Relaxed point defects in SiC (Pbam)

Each is one defect in a periodic cell, named by the atoms that it adds and removes. Nearby atoms may have rearranged, and its site needn't be the most stable one. Unless it was free, the lattice is the bulk crystal's, which may come from another functional.

One interstitial C atom (C97Si96, charge +4), loosely relaxed in r2SCAN:
193
Lattice="10.1605 0 0 5.0803 0 -9.2333 0 21.3432 0" pbc="T T T"
C 9.192 3.459 -7.923
C 6.588 1.775 -7.684
C 11.713 1.774 -7.688
Si 13.618 1.766 -7.691
Si 5.963 3.572 -7.689
Si 11.185 3.569 -7.703
C 14.231 3.556 -7.69
C 6.606 7.124 -7.695
C 11.69 7.119 -7.692
Si 13.593 7.139 -7.692
Si 8.503 7.174 -7.686
Si 5.966 8.929 -7.693
C 9.163 8.908 -7.691
Si 11.053 8.922 -7.694
C 14.24 8.893 -7.693
C 6.072 12.461 -7.696
Si 9.265 12.458 -7.695
C 11.154 12.459 -7.696
Si 14.345 12.454 -7.695
Si 6.72 14.235 -7.695
C 8.624 14.235 -7.695
Si 11.802 14.233 -7.696
C 13.705 14.231 -7.695
Si 9.268 17.73 -7.693
Si 14.341 17.75 -7.698
C 6.085 17.776 -7.696
C 11.164 17.777 -7.698
Si 6.7 19.538 -7.695
Si 11.813 19.527 -7.672
C 13.69 19.549 -7.7
C 8.604 19.575 -7.691
Si 8.411 1.676 -7.543
C 4.057 0.925 -6.158
C 6.612 4.443 -6.161
C 11.686 4.449 -6.154
Si 3.447 4.469 -6.156
C 4.069 6.225 -6.153
C 9.155 6.219 -6.181
Si 5.973 6.261 -6.16
Si 11.067 6.25 -6.16
Si 3.431 9.748 -6.154
C 6.607 9.741 -6.154
C 11.689 9.737 -6.154
Si 8.511 9.759 -6.154
C 3.549 11.614 -6.154
Si 6.72 11.628 -6.156
C 8.627 11.62 -6.155
Si 11.803 11.625 -6.155
Si 4.177 15.106 -6.159
C 6.082 15.117 -6.157
Si 9.259 15.105 -6.157
C 11.162 15.117 -6.159
C 3.543 16.891 -6.159
Si 6.713 16.879 -6.156
C 8.62 16.897 -6.155
Si 11.8 16.876 -6.153
Si 4.174 20.372 -6.159
C 6.083 20.396 -6.155
C 11.171 20.395 -6.155
Si 5.945 0.908 -6.133
C 9.159 0.91 -6.109
Si 11.068 0.911 -6.147
Si 8.474 4.518 -6.07
Si 9.276 20.36 -6.131
Si 3.42 1.764 -4.644
C 6.616 1.782 -4.616
Si 8.501 1.764 -4.592
C 11.696 1.783 -4.619
C 4.069 3.549 -4.594
C 9.152 3.549 -4.641
Si 5.979 3.552 -4.608
Si 11.06 3.554 -4.626
Si 3.428 7.132 -4.624
C 6.607 7.111 -4.618
Si 8.508 7.133 -4.611
C 11.687 7.11 -4.618
C 4.081 8.884 -4.61
Si 5.971 8.917 -4.617
C 9.162 8.884 -4.624
Si 11.052 8.917 -4.618
Si 4.184 12.46 -4.617
C 6.072 12.462 -4.617
Si 9.264 12.46 -4.619
C 11.153 12.462 -4.619
C 3.543 14.238 -4.618
Si 6.72 14.236 -4.618
C 8.623 14.238 -4.617
Si 11.8 14.236 -4.618
Si 4.182 17.75 -4.624
Si 9.263 17.75 -4.612
C 6.084 17.774 -4.617
C 11.164 17.774 -4.619
C 3.53 19.541 -4.622
Si 6.723 19.531 -4.623
C 8.611 19.541 -4.614
Si 11.803 19.531 -4.612
Si 3.393 4.514 -3.161
C 4.078 0.909 -3.127
Si 5.987 0.91 -3.089
C 9.138 0.925 -3.078
Si 11.025 0.907 -3.103
C 6.605 4.449 -3.082
C 11.691 4.443 -3.072
Si 8.528 4.47 -3.077
C 4.074 6.217 -3.053
C 9.149 6.225 -3.082
Si 5.985 6.251 -3.075
Si 11.053 6.26 -3.076
C 6.609 9.737 -3.081
Si 8.512 9.749 -3.081
C 11.687 9.741 -3.081
Si 3.431 9.759 -3.081
C 3.546 11.62 -3.081
Si 6.723 11.625 -3.081
C 8.629 11.614 -3.082
Si 11.801 11.629 -3.08
Si 4.178 15.105 -3.078
C 6.082 15.116 -3.078
Si 9.257 15.106 -3.077
C 11.162 15.117 -3.079
C 3.539 16.897 -3.081
Si 6.719 16.875 -3.082
C 8.623 16.891 -3.076
Si 11.793 16.879 -3.08
Si 4.195 20.36 -3.106
C 6.09 20.395 -3.082
Si 9.254 20.371 -3.078
C 11.164 20.396 -3.08
Si 3.329 1.674 -1.694
C 1.508 1.774 -1.551
Si 6.733 19.527 -1.563
C 6.633 1.773 -1.548
Si 8.538 1.766 -1.545
Si 0.883 3.572 -1.546
Si 6.105 3.568 -1.531
C 9.15 3.556 -1.545
C 1.525 7.124 -1.541
C 6.61 7.119 -1.544
Si 8.513 7.14 -1.542
Si 3.422 7.173 -1.549
Si 0.886 8.929 -1.542
C 4.083 8.908 -1.543
Si 5.973 8.923 -1.542
C 9.16 8.894 -1.542
C 0.992 12.461 -1.541
Si 4.185 12.457 -1.541
C 6.073 12.459 -1.541
Si 9.264 12.454 -1.541
Si 1.639 14.235 -1.541
C 3.543 14.235 -1.54
Si 6.722 14.232 -1.54
C 8.624 14.231 -1.54
Si 4.188 17.729 -1.543
Si 9.26 17.75 -1.538
C 1.005 17.776 -1.54
C 6.084 17.777 -1.538
Si 1.62 19.538 -1.541
C 8.609 19.549 -1.536
C 3.523 19.575 -1.546
C 4.103 3.459 -1.317
Si 0.875 0.906 -0.001
Si 6.097 0.911 -0.001
C 9.14 0.929 -0.001
C 4.112 1.269 -0.003
C 4.174 2.734 -0.003
C 1.49 4.475 -0.001
C 6.639 4.468 -0.001
Si 8.55 4.479 0
Si 3.317 4.678 -0.001
C 9.142 6.244 -0.001
Si 0.864 6.288 -0.001
C 4.083 6.301 -0.001
Si 5.998 6.268 -0.001
C 1.527 9.741 -0.001
C 6.607 9.737 -0.001
Si 8.511 9.75 -0.001
Si 3.431 9.761 -0.001
Si 1.641 11.629 -0.001
C 3.547 11.621 -0.001
Si 6.723 11.625 -0.002
C 8.628 11.613 -0.001
C 1.002 15.116 -0.002
Si 4.178 15.101 -0.001
C 6.082 15.115 -0.001
Si 9.257 15.102 -0.001
Si 1.631 16.878 -0.001
C 3.541 16.895 -0.001
Si 6.722 16.873 -0.001
C 8.624 16.889 -0.002
Si 4.246 20.188 -0.001
C 1.007 20.398 -0.001
C 6.076 20.412 -0.001
Si 9.26 20.373 -0.001

One interstitial C atom (C97Si96, charge -2), loosely relaxed in r2SCAN:
193
Lattice="10.1605 0 0 5.0803 0 -9.2333 0 21.3432 0" pbc="T T T"
Si 11.064 0.908 -9.224
C 14.339 0.921 -9.217
C 9.214 1.068 -9.216
Si 6.085 1.162 -9.177
C 6.626 4.498 -9.224
Si 8.538 4.468 -9.221
C 11.708 4.461 -9.223
Si 13.612 4.457 -9.223
Si 11.072 6.228 -9.224
C 14.245 6.243 -9.225
Si 5.994 6.252 -9.226
C 9.166 6.251 -9.224
C 6.619 9.74 -9.227
Si 8.525 9.74 -9.227
C 11.7 9.737 -9.226
Si 13.605 9.739 -9.227
Si 6.731 11.616 -9.23
C 8.637 11.612 -9.231
Si 11.81 11.616 -9.23
C 13.716 11.612 -9.23
C 6.09 15.092 -9.231
Si 14.347 15.123 -9.232
Si 6.709 16.89 -9.224
Si 8.788 20.56 -9.21
C 6.977 21.023 -8.994
Si 8.521 1.832 -7.676
C 11.74 1.793 -7.687
Si 13.633 1.773 -7.689
C 9.177 3.614 -7.67
Si 11.079 3.563 -7.684
C 14.242 3.593 -7.682
C 6.621 7.135 -7.681
Si 8.528 7.12 -7.683
C 11.702 7.12 -7.687
Si 13.607 7.115 -7.686
Si 5.985 8.904 -7.686
C 9.174 8.897 -7.687
Si 11.065 8.894 -7.689
C 14.254 8.895 -7.689
C 6.081 12.449 -7.69
Si 9.271 12.458 -7.692
C 11.162 12.454 -7.694
Si 14.352 12.458 -7.692
Si 6.725 14.233 -7.689
C 8.632 14.224 -7.694
Si 11.807 14.24 -7.697
C 13.713 14.228 -7.694
Si 9.278 17.76 -7.692
C 11.177 17.759 -7.7
Si 14.36 17.778 -7.685
C 13.669 19.546 -7.683
Si 6.745 19.574 -7.71
Si 11.773 19.576 -7.726
C 6.64 1.977 -7.602
Si 5.984 3.666 -7.647
C 6.088 17.708 -7.647
C 8.634 19.475 -7.649
C 9.154 0.947 -6.154
Si 11.064 0.935 -6.156
Si 5.993 0.96 -6.163
Si 3.445 9.739 -6.152
C 11.701 9.736 -6.155
C 3.556 11.61 -6.155
Si 6.73 11.615 -6.15
C 8.635 11.611 -6.155
Si 11.811 11.609 -6.159
Si 4.185 15.118 -6.151
Si 9.262 15.111 -6.15
C 11.17 15.102 -6.157
Si 11.804 16.894 -6.167
Si 4.18 20.4 -6.164
C 6.074 20.409 -6.162
Si 9.257 20.385 -6.172
C 11.161 20.402 -6.16
C 4.084 0.95 -6.14
Si 3.447 4.457 -6.143
C 6.626 4.522 -6.11
Si 8.534 4.474 -6.136
C 11.705 4.463 -6.142
C 4.082 6.246 -6.143
Si 11.072 6.233 -6.146
Si 5.99 6.263 -6.128
C 9.166 6.254 -6.14
C 6.619 9.739 -6.146
Si 8.524 9.74 -6.149
C 6.09 15.081 -6.138
C 3.545 16.882 -6.15
Si 6.72 16.866 -6.145
C 8.63 16.864 -6.148
Si 3.444 1.781 -4.604
C 6.632 1.8 -4.598
Si 8.524 1.778 -4.607
C 11.71 1.791 -4.606
C 4.082 3.578 -4.606
Si 5.99 3.576 -4.603
C 9.162 3.575 -4.604
Si 11.07 3.569 -4.605
Si 3.445 7.124 -4.609
C 6.622 7.144 -4.595
Si 8.526 7.124 -4.604
C 11.701 7.136 -4.615
C 4.093 8.901 -4.611
Si 5.984 8.909 -4.602
C 9.174 8.901 -4.608
Si 11.064 8.905 -4.615
C 6.081 12.441 -4.607
Si 9.272 12.449 -4.615
C 11.161 12.436 -4.624
Si 4.192 12.451 -4.615
C 3.551 14.216 -4.618
Si 6.726 14.222 -4.609
C 8.63 14.211 -4.616
Si 11.808 14.213 -4.63
Si 4.179 17.778 -4.616
C 6.083 17.77 -4.614
Si 9.256 17.773 -4.624
C 11.165 17.764 -4.628
C 3.529 19.557 -4.621
Si 6.712 19.565 -4.625
C 8.606 19.553 -4.617
Si 11.8 19.56 -4.631
Si 5.984 0.937 -3.059
C 9.166 0.94 -3.069
C 4.073 0.953 -3.056
Si 3.453 4.469 -3.073
C 6.625 4.465 -3.064
Si 8.529 4.452 -3.066
C 11.705 4.499 -3.087
Si 5.992 6.235 -3.067
C 9.162 6.242 -3.069
C 4.085 6.25 -3.074
Si 11.071 6.251 -3.08
Si 3.443 9.74 -3.072
C 6.62 9.741 -3.064
Si 8.524 9.74 -3.069
C 11.699 9.739 -3.073
C 3.555 11.612 -3.074
Si 6.731 11.614 -3.069
C 8.637 11.611 -3.073
Si 11.811 11.614 -3.077
Si 4.182 15.114 -3.081
C 6.088 15.104 -3.077
Si 9.26 15.11 -3.085
C 11.167 15.063 -3.104
Si 11.8 16.834 -3.115
C 3.547 16.872 -3.086
Si 6.712 16.897 -3.076
C 8.614 16.873 -3.092
Si 4.168 20.396 -3.062
C 6.074 20.403 -3.083
Si 9.256 20.39 -3.074
C 11.158 20.393 -3.09
Si 11.071 0.941 -3.048
C 1.558 1.904 -1.57
C 0.985 17.634 -1.607
Si 9.255 17.756 -1.557
Si 1.607 19.403 -1.628
C 3.492 19.512 -1.576
C 8.579 19.526 -1.565
Si 3.447 1.826 -1.524
C 6.659 1.792 -1.525
Si 8.554 1.766 -1.518
Si 0.908 3.627 -1.549
C 4.094 3.608 -1.538
Si 5.998 3.562 -1.526
C 9.165 3.582 -1.527
C 1.542 7.135 -1.536
Si 3.447 7.12 -1.532
C 6.622 7.121 -1.527
Si 8.527 7.115 -1.53
Si 0.904 8.904 -1.534
C 4.094 8.898 -1.533
Si 5.985 8.896 -1.53
C 9.174 8.895 -1.532
C 1 12.448 -1.537
Si 4.19 12.458 -1.536
C 6.081 12.456 -1.534
Si 9.271 12.457 -1.536
Si 1.644 14.231 -1.542
C 3.55 14.224 -1.54
Si 6.726 14.241 -1.536
C 8.632 14.227 -1.538
Si 4.178 17.781 -1.535
C 6.08 17.767 -1.539
Si 6.686 19.576 -1.518
C 0.874 19.925 -0.099
Si 4.177 15.124 -0.002
C 6.088 15.111 -0.001
C 3.542 16.882 -0.001
Si 6.724 16.9 -0.002
C 8.63 16.887 -0.001
Si 9.262 20.342 -0.017
C 6.084 20.419 -0.006

One interstitial C atom (C97Si96, charge -4), loosely relaxed in r2SCAN:
193
Lattice="10.1605 0 0 5.0803 0 -9.2333 0 21.3432 0" pbc="T T T"
Si 11.059 0.946 -9.22
C 11.722 4.439 -9.214
C 14.28 6.213 -9.218
Si 8.506 9.718 -9.213
Si 11.804 16.891 -9.231
C 13.713 16.897 -9.232
C 11.165 20.389 -9.228
Si 8.372 4.489 -9.14
Si 6.104 6.151 -9.093
C 6.646 1.8 -7.696
Si 8.522 1.801 -7.694
C 11.74 1.769 -7.695
Si 13.637 1.821 -7.694
C 9.197 3.517 -7.693
Si 11.064 3.569 -7.694
C 14.283 3.576 -7.694
Si 6.106 3.736 -7.694
C 7.194 5.371 -7.692
Si 8.342 6.978 -7.695
C 11.719 7.12 -7.694
Si 13.646 7.099 -7.694
C 6.505 7.481 -7.697
C 9.164 8.895 -7.695
Si 11.031 8.873 -7.695
C 14.196 8.955 -7.695
Si 5.911 9.103 -7.696
Si 14.353 12.444 -7.696
C 6.087 12.487 -7.696
Si 9.275 12.451 -7.695
C 11.165 12.463 -7.696
Si 6.73 14.245 -7.696
C 8.636 14.246 -7.695
Si 11.811 14.225 -7.696
C 13.717 14.238 -7.695
C 6.093 17.786 -7.696
Si 9.266 17.786 -7.695
C 11.173 17.772 -7.696
Si 14.348 17.792 -7.695
C 8.616 19.548 -7.696
Si 6.724 19.583 -7.696
Si 11.807 19.567 -7.696
C 13.7 19.558 -7.695
Si 6.104 6.146 -6.298
C 4.084 0.942 -6.152
C 9.155 0.923 -6.155
Si 11.06 0.945 -6.17
Si 5.993 0.987 -6.155
Si 3.487 4.44 -6.154
C 11.721 4.438 -6.175
Si 8.373 4.486 -6.245
C 4.119 6.212 -6.171
Si 11.068 6.219 -6.154
Si 8.506 9.717 -6.177
C 3.549 11.625 -6.151
C 8.643 11.638 -6.154
Si 11.801 11.6 -6.153
Si 4.185 15.122 -6.157
C 6.094 15.131 -6.154
Si 9.265 15.121 -6.156
C 11.174 15.116 -6.159
C 3.551 16.897 -6.159
Si 6.722 16.904 -6.157
C 8.631 16.896 -6.157
Si 11.804 16.891 -6.16
Si 4.194 20.429 -6.157
C 6.092 20.408 -6.156
Si 9.261 20.414 -6.157
C 11.166 20.388 -6.163
C 9.199 6.234 -6.126
Si 3.414 9.728 -6.149
C 11.679 9.743 -6.145
C 6.597 9.837 -6.122
Si 6.745 11.656 -6.134
C 6.526 4.247 -5.873
Si 11.037 3.57 -4.667
C 6.629 1.699 -4.554
Si 3.42 1.774 -4.607
Si 8.514 1.8 -4.617
C 11.697 1.755 -4.634
C 4.032 3.522 -4.57
C 9.149 3.553 -4.639
Si 3.473 7.074 -4.635
C 6.634 7.09 -4.646
Si 8.531 7.079 -4.627
C 11.723 7.108 -4.607
C 4.093 8.884 -4.624
Si 5.991 8.859 -4.647
C 9.165 8.891 -4.618
Si 11.057 8.868 -4.612
Si 9.272 12.448 -4.615
Si 4.188 12.451 -4.614
C 6.079 12.499 -4.601
C 11.163 12.468 -4.613
C 3.553 14.244 -4.616
Si 6.728 14.25 -4.609
C 8.635 14.245 -4.613
Si 11.808 14.233 -4.616
Si 4.187 17.789 -4.621
C 6.091 17.781 -4.618
Si 9.265 17.786 -4.619
C 11.171 17.77 -4.627
C 8.609 19.544 -4.622
C 3.535 19.551 -4.624
Si 6.719 19.575 -4.617
Si 11.803 19.557 -4.63
Si 5.92 3.464 -4.449
C 11.686 4.424 -3.154
C 4.068 0.91 -3.073
C 9.15 0.909 -3.083
Si 11.053 0.904 -3.108
Si 8.503 4.424 -3.107
C 4.086 6.21 -3.084
Si 5.997 6.202 -3.1
C 9.167 6.21 -3.072
Si 11.078 6.203 -3.056
Si 3.441 9.707 -3.079
C 6.613 9.732 -3.086
Si 8.521 9.706 -3.078
C 11.693 9.733 -3.072
C 3.553 11.614 -3.08
Si 6.728 11.597 -3.083
C 8.634 11.613 -3.078
Si 11.809 11.597 -3.075
Si 4.185 15.128 -3.08
C 6.092 15.134 -3.073
Si 9.265 15.127 -3.078
C 11.173 15.135 -3.085
C 3.55 16.902 -3.081
Si 6.722 16.905 -3.075
C 8.631 16.902 -3.077
Si 11.802 16.905 -3.082
Si 4.175 20.401 -3.074
C 6.076 20.359 -3.058
Si 9.255 20.399 -3.084
C 11.156 20.358 -3.098
Si 5.972 0.904 -3.049
Si 3.424 4.424 -3.048
C 6.603 4.424 -2.998
Si 11.001 3.467 -1.705
C 1.549 1.7 -1.602
Si 8.501 1.774 -1.55
C 9.116 3.522 -1.586
C 1 12.5 -1.558
Si 3.433 1.801 -1.539
C 6.616 1.758 -1.523
C 4.067 3.555 -1.512
Si 5.955 3.572 -1.487
C 1.556 7.092 -1.511
Si 3.453 7.081 -1.528
C 6.643 7.108 -1.55
Si 8.554 7.075 -1.521
Si 0.912 8.861 -1.511
C 4.086 8.893 -1.538
Si 5.977 8.868 -1.545
C 9.175 8.885 -1.532
Si 4.191 12.449 -1.542
C 6.083 12.468 -1.546
Si 9.269 12.451 -1.543
Si 1.648 14.25 -1.549
C 3.555 14.245 -1.545
Si 6.728 14.233 -1.542
C 8.634 14.244 -1.541
C 1.01 17.78 -1.539
Si 4.184 17.785 -1.538
C 6.09 17.77 -1.531
Si 9.267 17.789 -1.537
C 3.529 19.544 -1.536
Si 1.639 19.574 -1.54
Si 6.723 19.557 -1.527
C 8.615 19.55 -1.533
C 1.446 4.253 -0.28
C 4.074 0.923 -0.001
C 9.163 0.943 -0.005
Si 0.912 0.987 -0.002
Si 8.567 4.441 -0.001
C 4.121 6.237 -0.028
Si 5.988 6.22 -0.002
C 6.599 9.742 -0.012
Si 8.495 9.727 -0.008
C 1.516 9.839 -0.036
C 3.563 11.639 -0.003
Si 6.721 11.6 -0.005
C 8.629 11.625 -0.007
Si 1.666 11.658 -0.025
C 1.014 15.131 -0.004
Si 4.185 15.121 -0.001
C 6.094 15.116 0.001
Si 9.267 15.122 0
Si 1.643 16.904 -0.001
C 3.552 16.896 -0.001
C 1.01 20.409 -0.002
Si 4.18 20.415 -0.001
Si 9.273 20.429 0

One interstitial C atom (C97Si96, charge +1, atomic moments summing to 0.5 μB), loosely relaxed in r2SCAN:
193
Lattice="10.1605 0 0 5.0803 0 -9.2333 0 21.3432 0" pbc="T T T"
C 6.611 4.456 -9.208
Si 8.526 4.457 -9.226
C 9.148 6.233 -9.229
Si 11.056 6.245 -9.23
C 14.233 6.239 -9.232
C 11.689 9.741 -9.231
C 7.021 1.452 -8.099
Si 8.793 1.753 -7.791
C 11.73 1.79 -7.716
Si 13.62 1.784 -7.695
C 9.175 3.573 -7.694
Si 11.088 3.588 -7.693
C 14.179 3.611 -7.686
C 6.608 7.131 -7.687
Si 8.515 7.123 -7.69
C 11.69 7.119 -7.69
Si 13.593 7.125 -7.691
Si 5.972 8.914 -7.695
C 9.163 8.893 -7.694
Si 11.053 8.904 -7.693
C 14.243 8.895 -7.695
C 6.077 12.461 -7.702
Si 9.267 12.454 -7.703
C 11.157 12.459 -7.701
Si 14.348 12.453 -7.703
Si 6.724 14.235 -7.707
C 8.629 14.233 -7.708
Si 11.805 14.233 -7.707
C 13.709 14.231 -7.708
C 6.093 17.779 -7.708
Si 9.26 17.77 -7.715
C 11.164 17.767 -7.711
Si 14.35 17.754 -7.711
Si 11.81 19.529 -7.711
C 13.692 19.529 -7.712
Si 6.722 19.561 -7.723
C 8.616 19.566 -7.725
Si 5.881 3.831 -7.611
C 6.23 2.089 -7.246
C 9.187 0.939 -6.179
Si 11.103 0.925 -6.168
C 9.154 6.239 -6.152
Si 3.434 9.741 -6.156
C 6.608 9.744 -6.153
Si 8.515 9.741 -6.156
C 11.69 9.736 -6.155
C 3.551 11.613 -6.164
Si 6.726 11.62 -6.162
C 8.631 11.615 -6.164
Si 11.805 11.614 -6.163
Si 4.181 15.109 -6.169
C 6.087 15.116 -6.168
Si 9.26 15.113 -6.171
C 11.167 15.11 -6.169
C 3.546 16.886 -6.173
Si 6.721 16.887 -6.172
C 8.626 16.894 -6.176
Si 11.798 16.88 -6.174
Si 4.136 20.357 -6.169
C 6.058 20.416 -6.173
Si 9.276 20.397 -6.183
C 11.182 20.391 -6.179
C 3.956 0.888 -6.119
Si 3.415 4.482 -6.128
Si 8.527 4.47 -6.147
C 11.682 4.463 -6.14
C 6.618 4.552 -6.085
C 4.07 6.247 -6.144
Si 11.057 6.247 -6.149
Si 5.978 6.305 -6.116
Si 5.808 0.894 -5.947
Si 3.403 1.791 -4.599
C 6.629 1.811 -4.569
Si 8.525 1.783 -4.64
C 11.694 1.804 -4.63
C 4.066 3.566 -4.616
Si 5.972 3.601 -4.588
C 9.141 3.568 -4.615
Si 11.045 3.577 -4.606
Si 3.432 7.129 -4.606
Si 8.517 7.127 -4.61
C 11.689 7.12 -4.608
C 6.613 7.156 -4.588
C 4.082 8.899 -4.613
Si 5.973 8.925 -4.603
C 9.164 8.896 -4.615
Si 11.053 8.905 -4.614
Si 4.187 12.451 -4.625
C 6.077 12.461 -4.624
Si 9.268 12.454 -4.627
C 11.157 12.455 -4.626
C 3.549 14.228 -4.63
Si 6.725 14.234 -4.63
C 8.628 14.232 -4.633
Si 11.805 14.227 -4.632
Si 4.183 17.756 -4.631
C 6.088 17.778 -4.634
Si 9.262 17.767 -4.64
C 11.166 17.767 -4.637
C 3.53 19.53 -4.624
Si 11.803 19.537 -4.638
Si 6.722 19.552 -4.634
C 8.613 19.556 -4.648
C 4.087 0.935 -3.098
C 9.162 0.931 -3.102
Si 11.06 0.922 -3.13
C 11.692 4.45 -3.063
Si 3.439 4.461 -3.071
C 6.613 4.467 -3.057
Si 8.52 4.459 -3.073
C 4.071 6.234 -3.074
Si 5.979 6.25 -3.065
C 9.151 6.232 -3.074
Si 11.058 6.236 -3.071
Si 3.433 9.743 -3.076
Si 8.514 9.745 -3.078
C 11.689 9.741 -3.077
C 6.609 9.754 -3.069
C 3.551 11.616 -3.084
Si 6.727 11.626 -3.08
C 8.632 11.619 -3.086
Si 11.805 11.618 -3.084
Si 4.181 15.107 -3.092
C 6.088 15.113 -3.093
Si 9.261 15.11 -3.095
C 11.167 15.103 -3.097
C 3.547 16.882 -3.096
Si 6.721 16.883 -3.098
C 8.626 16.889 -3.101
Si 11.801 16.867 -3.105
Si 4.186 20.391 -3.097
C 6.093 20.402 -3.092
Si 9.263 20.389 -3.104
C 11.171 20.388 -3.107
Si 5.993 0.935 -3.047
C 1.571 1.773 -1.601
Si 3.472 1.777 -1.566
Si 8.548 1.787 -1.559
Si 1.644 14.233 -1.552
C 3.549 14.232 -1.551
Si 6.725 14.236 -1.55
C 8.63 14.233 -1.553
C 1.011 17.743 -1.575
Si 4.186 17.759 -1.56
C 6.089 17.765 -1.56
Si 9.267 17.756 -1.565
Si 1.651 19.5 -1.592
C 3.543 19.543 -1.561
Si 6.732 19.531 -1.566
C 8.612 19.537 -1.573
C 6.673 1.8 -1.548
Si 0.899 3.562 -1.523
C 4.072 3.564 -1.537
Si 5.983 3.574 -1.531
C 9.162 3.567 -1.533
C 1.532 7.123 -1.538
Si 3.437 7.121 -1.535
C 6.61 7.127 -1.53
Si 8.514 7.125 -1.538
Si 0.892 8.907 -1.539
C 4.083 8.893 -1.538
Si 5.973 8.91 -1.536
C 9.163 8.895 -1.54
C 0.997 12.46 -1.546
Si 4.187 12.455 -1.546
C 6.077 12.465 -1.544
Si 9.268 12.455 -1.547
Si 0.91 0.77 -0.204
C 4.218 0.918 -0.097
C 0.973 20.294 -0.071
Si 6.072 0.908 -0.04
C 9.197 0.921 -0.007
C 6.609 4.464 -0.003
Si 8.503 4.476 -0.015
Si 0.899 6.258 -0.002
C 1.529 9.743 -0.001
Si 3.434 9.741 -0.001
Si 8.514 9.742 -0.002
Si 1.646 11.619 -0.007
C 3.551 11.614 -0.007
Si 6.725 11.619 -0.006
C 8.631 11.615 -0.009
C 1.007 15.114 -0.012
Si 4.181 15.113 -0.013
C 6.087 15.114 -0.012
Si 9.262 15.111 -0.014
Si 1.641 16.885 -0.019
C 3.547 16.892 -0.019
Si 6.721 16.883 -0.017
C 8.63 16.889 -0.019
Si 4.225 20.386 -0.033
C 6.134 20.372 -0.018
Si 9.24 20.353 -0.023
